Relaxed surfaces of AcRhO3 (Pnma)

Miller indices refer to the conventional cell with roughly a = 5.7 Å, b = 8.0 Å, c = 5.7 Å. A slab's termination, or an adsorbate's site, needn't be the most stable one. Unless it was free, the lattice is the bulk crystal's, which may come from another functional.

A (121) slab (16 Ac, 48 O and 16 Rh atoms), relaxed in r2SCAN+rVV10:
80
Lattice="8.0428 0 0 0.0591 11.3711 0 0 0 26.7522" pbc="T T F"
O 3.913 1.823 8.052
O 7.97 3.869 8.062
O 4.1 7.476 8.147
O 7.985 9.48 8.169
O 2.028 5.636 8.666
Ac 1.924 2.809 8.973
Ac 5.912 2.989 9.006
Ac 2.132 8.592 9.083
Rh 4.038 0.187 9.172
O 6.022 0.474 9.174
Rh 0.131 5.496 9.193
Rh 3.907 5.814 9.211
Ac 6.161 8.259 9.22
O 2.029 11.054 9.239
Rh 8.013 11.169 9.202
O 6.054 5.641 9.539
O 4.392 9.71 10.231
O 0.213 1.633 10.305
O 3.659 3.991 10.261
O 0.379 7.29 10.293
O 3.684 1.145 10.857
O 0.208 4.554 10.926
O 7.779 10.198 10.894
O 3.972 6.731 10.956
O 5.983 2.852 11.474
Ac 5.846 0.122 11.842
O 2.06 8.954 11.843
Ac 1.751 0.077 11.9
Rh 3.975 2.84 11.924
Rh 7.995 2.828 11.941
O 6.086 8.084 11.936
Rh 0.061 8.488 11.918
Rh 4.063 8.524 11.895
Ac 2.125 5.563 12.109
Ac 6.153 5.589 12.084
O 1.962 2.839 12.369
O 4.298 10.171 13.121
O 7.663 1.19 13.162
O 4.226 4.464 13.174
O 0.316 6.861 13.166
O 4.312 1.642 13.591
O 7.737 4.033 13.631
O 3.676 7.342 13.586
O 7.808 9.739 13.578
O 2.029 11.365 14.383
Ac 1.866 8.64 14.643
Ac 5.882 8.615 14.668
Rh 3.981 0.005 14.811
Rh 3.931 5.716 14.835
O 5.949 6.12 14.817
Rh 8.06 11.364 14.829
Ac 6.13 2.711 14.91
Ac 2.182 2.756 14.852
O 1.932 5.25 14.91
Rh 7.972 5.68 14.857
O 6.052 11.352 15.278
O 8.063 7.473 15.796
O 3.784 9.65 15.826
O 0.249 1.688 15.895
O 4.256 4.006 15.858
O 3.72 1.2 16.447
O 7.643 4.494 16.521
O 3.613 6.914 16.459
O 0.332 10.212 16.491
O 5.981 8.563 17.213
O 1.963 3.15 17.514
Ac 5.874 5.945 17.532
Rh 0.085 8.389 17.542
O 5.953 2.359 17.578
Rh 7.938 2.645 17.58
Rh 4.022 3.034 17.55
Rh 3.86 8.707 17.559
Ac 1.86 5.612 17.669
Ac 6.122 11.215 17.746
Ac 2.009 0.024 17.779
O 1.963 8.568 18.086
O 4.05 4.723 18.584
O 7.934 6.728 18.605
O 0.02 1.01 18.7
O 4.065 10.335 18.69

A (100) slab (8 Ac, 24 O and 8 Rh atoms), relaxed in r2SCAN+rVV10:
40
Lattice="5.708 0 0 0 8.0385 0 0 0 26.6679" pbc="T T F"
O 1.006 4.145 8.071
O 1.006 7.913 8.071
Ac 0.055 2.01 8.847
O 3.195 6.029 8.975
Rh 2.662 4.114 9.134
Rh 2.662 7.943 9.134
O 2.461 2.01 9.205
Ac 0.009 6.029 9.241
O 4.527 0.271 10.239
O 4.527 3.748 10.239
O 1.769 4.343 10.866
O 1.769 7.714 10.866
Ac 2.991 2.01 11.659
O 0.473 2.01 11.794
O 5.331 6.029 11.844
Rh 0.045 4.025 11.873
Rh 0.045 8.032 11.873
Ac 2.919 6.029 12.248
O 4.105 0.296 13.1
O 4.105 3.723 13.1
O 1.251 4.316 13.568
O 1.251 7.742 13.568
Ac 0.065 2.01 14.42
Rh 2.899 0.006 14.795
O 2.477 2.01 14.824
Rh 2.899 4.013 14.795
O 3.327 6.029 14.874
Ac 0.137 6.029 15.009
O 4.623 0.324 15.802
O 4.623 3.695 15.802
O 1.673 4.291 16.429
O 1.673 7.767 16.429
Ac 2.863 2.01 17.427
Rh 5.516 0.095 17.533
Rh 5.516 3.924 17.533
O 5.315 6.029 17.462
O 0.341 2.01 17.693
Ac 2.909 6.029 17.821
O 3.86 0.126 18.597
O 3.86 3.893 18.597

A (210) slab (16 Ac, 48 O and 16 Rh atoms), relaxed in r2SCAN+rVV10:
80
Lattice="5.708 0 0 0 17.0463 0 0 0 26.488" pbc="T T F"
O 1.063 13.836 8.128
O 3.079 15.818 8.118
O 1.826 5.577 8.337
Rh 3.024 0.584 8.599
Ac 0.065 15.847 8.727
O 5.445 7.526 8.789
Ac 2.871 7.811 8.822
O 4.474 1.711 8.879
O 1.354 1.317 9.047
Rh 2.781 14.143 9.149
O 4.157 9.978 9.203
Rh 0.147 5.751 9.333
Ac 0 11.927 9.427
O 1.367 9.793 9.502
Ac 2.793 3.813 9.772
O 2.383 12.334 10.011
O 0.409 3.802 10.153
O 4.614 14.215 10.267
O 4.006 5.824 10.41
Rh 5.694 1.826 10.471
Rh 2.856 10.448 10.611
O 1.659 15.106 10.634
O 1.099 6.511 10.882
O 5.236 16.91 10.931
O 3.18 8.487 11.236
Ac 5.671 8.68 11.263
O 4.034 2.485 11.52
Ac 2.821 0.043 11.589
O 4.584 11.187 11.596
Rh 5.704 15.109 11.83
Rh 2.834 6.579 11.937
O 1.203 1.982 12.163
O 1.61 10.715 12.263
Ac 2.942 13.138 12.286
O 2.43 4.646 12.519
Ac 5.642 4.674 12.45
O 0.499 13.294 12.615
O 4.545 6.794 13.04
O 3.994 15.267 13.099
Rh 2.865 2.758 13.223
Rh 0.011 11.415 13.265
O 1.691 7.379 13.448
O 1.14 15.953 13.389
O 3.353 0.88 13.873
Ac 2.788 9.499 14.038
O 5.283 9.528 13.969
Ac 0.088 1.035 14.202
O 4.464 3.459 14.225
O 4.057 12.191 14.325
Rh 5.688 7.595 14.551
Rh 2.85 16.111 14.658
O 1.73 2.987 14.892
Ac 5.675 14.13 14.899
O 1.18 11.688 14.968
Ac 2.817 5.494 15.225
O 0.326 5.686 15.252
O 3.953 7.662 15.606
O 2.382 14.31 15.557
Rh 0.002 3.726 15.877
O 4.513 16.114 15.854
Rh 2.84 12.347 16.017
O 1.152 8.35 16.078
O 1.76 17.005 16.221
O 3.263 10.371 16.335
O 5.237 1.839 16.477
Ac 5.647 10.36 16.716
O 4.221 4.38 16.986
Ac 2.854 2.247 17.061
Rh 3.001 8.423 17.155
Rh 5.635 0.031 17.339
O 1.303 4.195 17.285
O 4.208 12.856 17.441
O 1.62 12.462 17.609
Ac 0.017 6.363 17.666
O 2.591 6.648 17.699
Ac 2.919 15.373 17.761
Rh 0.17 13.589 17.889
O 4.68 8.596 18.151
O 3.917 0.338 18.36
O 0.225 15.402 18.37

A (001) slab (8 Ac, 24 O and 8 Rh atoms), relaxed in r2SCAN+rVV10:
40
Lattice="5.6662 0 0 0 8.0385 0 0 0 26.747" pbc="T T F"
O 4.706 0.081 8.083
O 4.706 3.938 8.083
O 2.746 6.029 8.801
Ac 0.156 2.01 9.021
Ac 5.563 6.029 9.023
Rh 3.058 4.064 9.162
Rh 3.058 7.993 9.162
O 2.821 2.01 9.374
O 1.19 4.259 10.303
O 1.19 7.799 10.303
O 3.925 4.316 10.906
O 3.925 7.741 10.906
O 5.548 2.01 11.442
Rh 5.617 0.016 11.934
Ac 2.925 2.01 11.925
Rh 5.617 4.003 11.934
Ac 2.492 6.029 11.929
O 5.63 6.029 12.37
O 1.562 0.362 13.169
O 1.562 3.658 13.169
O 4.395 0.362 13.578
O 4.395 3.658 13.578
O 2.797 6.029 14.377
Rh 2.784 0.016 14.813
Ac 0.092 2.01 14.822
Rh 2.784 4.003 14.813
Ac 5.325 6.029 14.818
O 2.715 2.01 15.305
O 1.092 4.316 15.841
O 1.092 7.741 15.841
O 4.023 4.259 16.444
O 4.023 7.799 16.444
O 5.654 2.01 17.373
Rh 0.224 4.064 17.585
Rh 0.224 7.993 17.585
Ac 2.989 2.01 17.726
Ac 2.73 6.029 17.724
O 5.579 6.029 17.946
O 1.873 0.081 18.664
O 1.873 3.938 18.664

A (011) slab (12 Ac, 36 O and 12 Rh atoms), relaxed in r2SCAN+rVV10:
60
Lattice="5.6662 0 0 0 9.8589 0 0 0 29.762" pbc="T T F"
O 4.31 6.906 8.743
O 1.196 7.168 8.654
Rh 2.827 7.988 8.692
O 2.961 0.002 8.832
O 1.54 2.309 8.876
Ac 0.077 0.392 9.048
Ac 2.608 4.446 8.975
O 4.337 2.314 9.219
O 0.232 4.733 9.394
Rh 0.039 6.554 10.131
Rh 2.821 1.503 10.194
O 5.559 8.547 10.888
O 2.751 3.429 11.113
O 1.063 1.118 11.279
Ac 5.468 3.324 11.327
O 1.62 6.167 11.424
Ac 3.092 8.158 11.608
O 4.466 5.89 11.71
O 3.984 0.86 11.779
Rh 2.835 4.914 12.543
Rh 5.634 9.827 12.527
O 1.175 3.969 13.33
O 1.62 8.885 13.376
Ac 2.595 1.655 13.684
O 4.004 3.692 13.724
Ac 0.234 6.534 13.699
O 4.501 8.596 13.774
O 0.034 1.338 14.073
O 2.855 6.313 14.052
Rh 0 3.242 14.851
Rh 2.833 8.187 14.911
O 2.867 0.232 15.689
O 0.022 5.115 15.71
O 1.668 2.833 15.988
O 1.171 7.737 16.038
Ac 3.067 4.894 16.063
Ac 5.428 9.773 16.078
O 4.454 2.543 16.386
O 4.008 7.46 16.432
Rh 2.801 1.602 17.235
Rh 0.002 6.514 17.219
O 1.151 0.709 17.983
O 1.633 5.538 18.052
Ac 0.258 3.27 18.154
O 4.453 5.261 18.338
Ac 2.635 8.105 18.435
O 3.897 0.452 18.483
O 5.584 7.999 18.649
O 2.726 2.881 18.874
Rh 5.654 0.067 19.568
Rh 2.872 4.875 19.631
O 3.065 6.695 20.368
O 1.504 9.114 20.544
Ac 2.91 1.178 20.714
Ac 5.441 6.983 20.787
O 0.128 1.568 20.93
O 4.374 9.12 20.886
O 1.477 4.522 21.019
Rh 5.66 3.44 21.07
O 4.029 4.26 21.108

A (110) slab (12 Ac, 36 O and 12 Rh atoms), relaxed in r2SCAN+rVV10 with the first 22 atoms held:
60
Lattice="5.708 0 0 0 9.8348 0 0 0 29.6939" pbc="T T F"
Rh 2.854 1.612 12.531
Rh 0 6.529 12.531
O 4.046 7.478 13.312
Ac 5.671 9.669 13.497
O 4.515 2.028 13.687
O 1.661 2.828 13.691
O 5.267 4.875 13.673
O 2.413 9.815 13.705
Ac 2.817 5.022 13.881
O 1.193 7.213 14.067
Rh 0 3.244 14.847
Rh 2.854 8.161 14.847
O 4.515 9.11 15.627
Ac 2.891 1.466 15.813
O 0.441 1.613 16.021
O 4.046 3.66 16.003
O 1.193 4.46 16.007
O 3.295 6.507 15.988
Ac 0.037 6.654 16.197
O 1.661 8.845 16.382
Rh 2.854 4.876 17.163
Rh 0 9.793 17.163
Rh 2.585 8.411 8.449
O 1.157 9.502 8.66
O 4.003 4.218 8.839
O 2.444 6.491 8.786
Ac 5.515 6.07 8.859
Ac 2.783 2.086 9.178
O 4.383 8.45 9.211
O 5.136 1.714 9.332
O 1.219 4.113 9.393
Rh 5.606 9.82 10.106
Rh 2.78 5.042 10.201
O 4.564 5.825 11.001
O 1.298 1.155 11.19
O 3.184 3.289 11.326
Ac 5.688 3.318 11.445
Ac 2.846 8.067 11.378
O 0.42 8.196 11.395
O 4.114 0.36 11.479
O 1.65 5.652 11.795
O 4.053 0.981 17.948
Ac 5.617 3.1 18.055
O 4.476 5.317 18.331
O 1.731 6.067 18.317
O 2.315 3.364 18.435
O 5.393 8.155 18.38
Ac 2.87 8.345 18.543
O 1.165 0.617 18.795
Rh 2.853 1.658 19.546
Rh 0.084 6.427 19.525
O 4.244 2.928 20.278
Ac 2.928 5.196 20.408
O 3.373 0.001 20.485
O 1.453 7.45 20.539
O 4.293 7.194 20.575
Ac 5.695 9.344 20.741
O 0.267 5.056 20.985
O 1.731 2.132 21.065
Rh 0.252 3.166 21.117

A (011) slab (12 Ac, 36 O and 12 Rh atoms), relaxed in r2SCAN+rVV10:
60
Lattice="5.6662 0 0 0 9.8589 0 0 0 31.3704" pbc="T T F"
O 4.662 4.729 8.684
Rh 5.567 6.254 9.302
O 0.146 8.374 9.473
Ac 2.79 8.675 9.589
O 1.722 6.282 9.795
Ac 5.558 2.877 9.926
O 1.448 0.964 9.989
O 4.173 0.844 10.187
O 4.072 6.62 10.453
Rh 2.853 5.182 11.01
Rh 0.074 9.731 11.008
O 1.368 3.801 11.675
O 1.78 8.769 11.779
O 4.181 3.761 11.93
Ac 2.748 1.585 12.168
Ac 0.165 6.622 12.289
O 4.577 8.721 12.423
O 0.118 1.371 12.48
O 2.706 6.199 12.704
Rh 0.066 3.255 13.241
Rh 2.881 8.109 13.356
O 2.845 0.16 14.177
O 5.626 5.096 14.221
O 1.67 2.799 14.475
O 1.192 7.742 14.518
Ac 5.493 9.834 14.545
Ac 3.096 4.816 14.659
O 4.509 2.553 14.795
O 4.054 7.428 14.911
Rh 2.87 1.584 15.654
Rh 0.037 6.54 15.716
O 1.221 0.696 16.459
O 1.676 5.571 16.575
Ac 0.263 3.307 16.712
Ac 2.66 8.148 16.826
O 4.025 0.381 16.853
O 4.503 5.325 16.896
O 2.793 3.028 17.15
O 0.012 7.964 17.193
Rh 0.048 0.014 18.014
Rh 2.9 4.869 18.13
O 5.539 1.925 18.667
O 2.951 6.753 18.89
O 1.744 9.262 18.947
Ac 2.998 1.502 19.081
Ac 5.581 6.539 19.203
O 1.348 4.363 19.44
O 4.613 9.214 19.592
O 4.201 4.323 19.696
Rh 0.019 2.942 20.36
Rh 2.907 8.252 20.363
O 1.239 1.504 20.918
O 1.339 7.28 21.184
Ac 2.725 5.247 21.445
O 4.281 7.16 21.382
O 4.555 1.842 21.575
Ac 5.624 9.308 21.782
O 2.979 9.609 21.898
Rh 2.733 1.87 22.069
O 1.829 3.395 22.687

A (001) slab (12 Ac, 36 O and 12 Rh atoms), relaxed in r2SCAN+rVV10 with the first 26 atoms held:
60
Lattice="5.6662 0 0 0 8.0385 0 0 0 32.4549" pbc="T T F"
O 0.02 6.029 12.387
O 1.649 0.326 13.139
O 1.649 3.693 13.139
O 4.482 0.326 13.608
O 4.482 3.693 13.608
O 2.853 6.029 14.36
Rh 2.833 0 14.8
Ac 0.235 2.01 14.764
Rh 2.833 4.019 14.8
Ac 5.432 6.029 14.837
O 2.813 2.01 15.241
O 1.184 4.345 15.993
O 1.184 7.713 15.993
O 4.017 4.345 16.462
O 4.017 7.713 16.462
O 5.646 2.01 17.214
Ac 2.598 6.029 17.618
Rh 0 0 17.654
Ac 3.068 2.01 17.691
Rh 0 4.019 17.654
O 0.02 6.029 18.095
O 1.649 0.326 18.847
O 1.649 3.693 18.847
O 4.482 0.326 19.316
O 4.482 3.693 19.316
O 2.853 6.029 20.068
O 4.766 0.093 8.078
O 4.766 3.927 8.078
O 2.828 6.029 8.782
Ac 0.225 2.01 9.041
Ac 5.634 6.029 8.978
Rh 3.121 4.064 9.161
Rh 3.121 7.994 9.161
O 2.897 2.01 9.409
O 1.243 4.274 10.288
O 1.243 7.784 10.288
O 3.982 4.299 10.912
O 3.982 7.759 10.912
O 5.632 2.01 11.466
Rh 0.015 0.002 11.932
Ac 3.024 2.01 11.946
Rh 0.015 4.018 11.932
Ac 2.561 6.029 11.919
Rh 2.848 0.002 20.523
Ac 0.191 2.01 20.509
Rh 2.848 4.018 20.523
Ac 5.394 6.029 20.536
O 2.799 2.01 20.989
O 1.149 4.299 21.543
O 1.149 7.759 21.543
O 4.076 4.274 22.167
O 4.076 7.784 22.167
O 0.064 2.01 23.046
Rh 0.288 4.064 23.294
Rh 0.288 7.994 23.294
Ac 3.058 2.01 23.414
Ac 2.801 6.029 23.477
O 5.662 6.029 23.673
O 1.933 0.093 24.377
O 1.933 3.927 24.377

A (121) slab (24 Ac, 72 O and 24 Rh atoms), relaxed in r2SCAN+rVV10 with the first 48 atoms held:
120
Lattice="8.0428 0 0 0.0591 11.3711 0 0 0 32.4377" pbc="T T F"
O 7.668 1.186 13.146
O 4.291 4.489 13.147
O 0.315 6.872 13.145
O 4.348 10.154 13.167
O 4.307 1.647 13.606
O 7.686 4.05 13.586
O 3.677 7.332 13.607
O 7.744 9.715 13.606
O 2.013 11.368 14.334
Ac 5.826 8.622 14.698
Ac 1.857 8.659 14.661
O 1.978 5.216 14.8
Rh 3.992 5.68 14.797
Rh 8.013 5.68 14.797
O 6.005 6.144 14.795
Rh 4.021 11.365 14.797
Rh 8.043 11.365 14.797
Ac 2.158 2.738 14.897
Ac 6.127 2.701 14.934
O 6.029 11.362 15.261
O 0.24 1.645 15.989
O 4.307 4.028 15.988
O 0.297 7.31 16.009
O 3.677 9.713 15.989
O 3.635 1.205 16.428
O 7.668 4.488 16.45
O 3.693 6.871 16.448
O 0.315 10.174 16.449
O 6.005 8.524 17.176
Ac 1.775 5.778 17.541
Ac 5.849 5.814 17.504
O 5.97 2.372 17.643
Rh 3.962 2.836 17.64
Rh 7.984 2.836 17.64
O 1.954 3.299 17.637
Rh 3.992 8.521 17.64
Rh 8.013 8.521 17.64
Ac 6.209 11.264 17.74
Ac 2.135 11.228 17.776
O 1.978 8.518 18.104
O 0.256 1.183 18.831
O 7.668 6.868 18.831
O 4.291 10.171 18.832
O 4.289 4.466 18.852
O 3.618 1.644 19.292
O 7.685 4.027 19.291
O 4.307 7.33 19.292
O 7.686 9.732 19.271
O 3.913 1.828 8.046
O 7.968 3.885 8.048
O 4.096 7.491 8.146
O 7.978 9.485 8.168
O 2.032 5.651 8.662
Ac 1.928 2.839 8.959
Ac 5.914 2.991 8.994
Ac 2.123 8.589 9.09
Rh 4.032 0.199 9.175
O 6.022 0.482 9.184
Rh 0.128 5.512 9.178
Rh 3.911 5.827 9.207
Ac 6.15 8.285 9.225
O 2.033 11.048 9.207
Rh 8.022 11.177 9.197
O 6.056 5.652 9.516
O 0.24 1.639 10.293
O 3.669 4 10.265
O 0.357 7.304 10.298
O 4.378 9.726 10.253
O 3.68 1.16 10.859
O 0.25 4.547 10.899
O 7.763 10.212 10.894
O 3.974 6.75 10.953
O 5.992 2.845 11.455
Ac 5.841 0.132 11.843
Ac 1.744 0.094 11.874
Rh 3.985 2.849 11.935
Rh 8.003 2.835 11.934
O 6.073 8.096 11.944
Rh 0.043 8.509 11.93
Rh 4.053 8.53 11.914
O 2.049 8.971 11.862
Ac 6.185 5.606 12.05
Ac 2.145 5.563 12.108
O 1.972 2.849 12.407
O 1.961 5.667 20.031
Ac 1.787 2.952 20.33
Ac 5.79 2.909 20.388
Rh 3.889 0.006 20.508
O 5.903 0.419 20.493
Rh 3.973 5.68 20.504
Rh 7.99 5.667 20.503
Rh 7.982 11.357 20.524
Ac 2.188 8.421 20.564
Ac 6.135 8.384 20.595
O 1.943 10.916 20.575
O 5.983 5.671 20.983
O 8.002 1.766 21.485
O 3.683 3.968 21.539
O 4.271 9.674 21.544
O 0.253 7.355 21.579
O 3.575 1.211 22.14
O 3.693 6.876 22.145
O 0.264 4.515 22.173
O 7.657 10.16 22.184
O 5.919 2.863 22.922
Ac 5.826 0.231 23.213
Rh 0.022 2.688 23.231
Rh 4.013 8.709 23.241
O 1.959 8.838 23.231
Rh 3.805 3.004 23.26
O 5.953 8.034 23.254
Rh 7.944 8.316 23.262
Ac 1.869 11.298 23.348
Ac 6.061 5.524 23.443
Ac 2.004 5.677 23.478
O 1.901 2.865 23.776
O 7.88 1.024 24.292
O 4.056 10.401 24.27
O 4.008 4.631 24.39
O 8.063 6.687 24.391

A (100) slab (12 Ac, 36 O and 12 Rh atoms), relaxed in r2SCAN+rVV10 with the first 24 atoms held:
60
Lattice="5.708 0 0 0 8.0385 0 0 0 32.3341" pbc="T T F"
O 4.046 0.326 13.102
O 4.046 3.693 13.102
O 1.193 4.345 13.566
O 1.193 7.713 13.566
Ac 5.671 2.01 14.516
O 3.295 6.029 14.731
Rh 2.854 0 14.751
O 2.413 2.01 14.771
Rh 2.854 4.019 14.751
Ac 0.037 6.029 14.985
O 4.515 0.326 15.935
O 4.515 3.693 15.935
O 1.661 4.345 16.399
O 1.661 7.713 16.399
Ac 2.891 2.01 17.349
Rh 0 0 17.584
O 0.441 2.01 17.604
Rh 0 4.019 17.584
O 5.267 6.029 17.564
Ac 2.817 6.029 17.818
O 4.046 0.326 18.768
O 4.046 3.693 18.768
O 1.193 4.345 19.232
O 1.193 7.713 19.232
O 0.927 4.146 8.071
O 0.927 7.912 8.071
Ac 5.674 2.01 8.847
O 3.117 6.029 8.999
Rh 2.586 4.106 9.129
Rh 2.586 7.951 9.129
O 2.354 2.01 9.224
Ac 5.644 6.029 9.245
O 4.451 0.279 10.249
O 4.451 3.74 10.249
O 1.69 4.326 10.86
O 1.69 7.731 10.86
Ac 2.903 2.01 11.678
O 5.272 6.029 11.844
Rh 5.685 0.001 11.884
O 0.405 2.01 11.866
Rh 5.685 4.018 11.884
Ac 2.851 6.029 12.191
Ac 5.705 2.01 20.143
O 2.418 2.01 20.49
Rh 2.831 4.02 20.451
O 3.259 6.029 20.468
Rh 2.831 8.037 20.451
Ac 0.049 6.029 20.657
O 4.544 0.307 21.474
O 4.544 3.712 21.474
O 1.597 4.298 22.085
O 1.597 7.759 22.085
Ac 2.79 2.01 23.089
O 5.208 6.029 23.11
Rh 5.44 0.087 23.205
Rh 5.44 3.932 23.205
O 0.263 2.01 23.335
Ac 2.82 6.029 23.487
O 3.781 0.127 24.263
O 3.781 3.892 24.263

A (011) slab (20 Ac, 60 O and 20 Rh atoms), relaxed in r2SCAN+rVV10 with the first 38 atoms held:
100
Lattice="5.6662 0 0 0 9.8589 0 0 0 39.07" pbc="T T F"
O 2.853 0.214 15.685
O 5.646 5.143 15.685
O 1.649 2.825 16.042
O 1.184 7.754 16.042
Ac 3.068 4.867 16.074
Ac 5.432 9.796 16.074
O 4.482 2.553 16.424
O 4.017 7.483 16.424
Rh 2.833 1.597 17.208
Rh 0 6.527 17.208
O 1.184 0.641 17.992
O 1.649 5.571 17.992
Ac 0.235 3.257 18.342
Ac 2.598 8.187 18.342
O 4.017 0.37 18.374
O 4.482 5.299 18.374
O 2.813 2.981 18.731
O 0.02 7.91 18.731
Rh 2.833 4.874 19.535
Rh 0 9.804 19.535
O 5.646 1.839 20.339
O 2.853 6.768 20.339
Ac 3.068 1.562 20.729
O 1.184 4.45 20.696
Ac 5.432 6.492 20.729
O 1.649 9.379 20.696
O 4.017 4.178 21.078
O 4.482 9.108 21.078
Rh 0 3.222 21.862
Rh 2.833 8.151 21.862
O 1.649 2.266 22.646
O 1.184 7.195 22.646
O 4.482 1.994 23.028
Ac 2.598 4.882 22.996
O 4.017 6.924 23.028
Ac 0.235 9.811 22.996
O 0.02 4.605 23.385
O 2.813 9.535 23.385
O 4.309 6.909 8.747
O 1.194 7.164 8.651
Rh 2.824 7.988 8.689
O 2.959 0.002 8.831
O 1.541 2.313 8.886
Ac 2.605 4.454 8.999
Ac 0.078 0.395 9.051
O 4.337 2.314 9.229
O 0.22 4.729 9.399
Rh 0.039 6.55 10.131
Rh 2.821 1.499 10.198
O 5.565 8.546 10.889
O 2.749 3.415 11.128
O 1.065 1.115 11.285
Ac 5.467 3.317 11.34
O 1.639 6.147 11.4
Ac 3.097 8.15 11.601
O 4.472 5.878 11.712
O 3.983 0.852 11.782
Rh 5.634 9.821 12.527
Rh 2.839 4.906 12.553
O 1.182 3.961 13.347
O 1.627 8.882 13.364
Ac 2.584 1.651 13.676
O 4.006 3.681 13.735
Ac 0.239 6.533 13.692
O 4.503 8.586 13.764
O 0.032 1.347 14.072
O 2.845 6.301 14.06
Rh 5.663 3.245 14.879
Rh 2.837 8.179 14.898
Rh 2.83 1.574 24.191
Rh 0.004 6.499 24.172
O 2.865 3.472 24.998
O 0.011 8.377 25.01
O 1.173 1.138 25.335
O 1.67 6.093 25.306
Ac 5.417 3.168 25.394
Ac 3.073 8.145 25.378
O 4.015 0.858 25.723
O 4.46 5.796 25.706
Rh 2.801 4.857 26.543
Rh 0.006 9.773 26.517
O 1.149 3.967 27.288
O 1.639 8.8 27.358
Ac 0.264 6.528 27.469
Ac 2.634 1.502 27.73
O 4.472 8.531 27.67
O 3.898 3.704 27.785
O 5.582 1.404 27.942
O 2.732 6.133 28.181
Rh 5.654 3.32 28.872
Rh 2.872 8.128 28.939
O 3.053 0.09 29.671
O 1.504 2.505 29.842
Ac 2.912 4.424 30.019
Ac 5.438 0.365 30.071
O 4.374 2.507 30.184
O 0.126 4.817 30.239
O 1.476 7.769 30.323
Rh 5.657 6.69 30.381
O 4.027 7.514 30.419
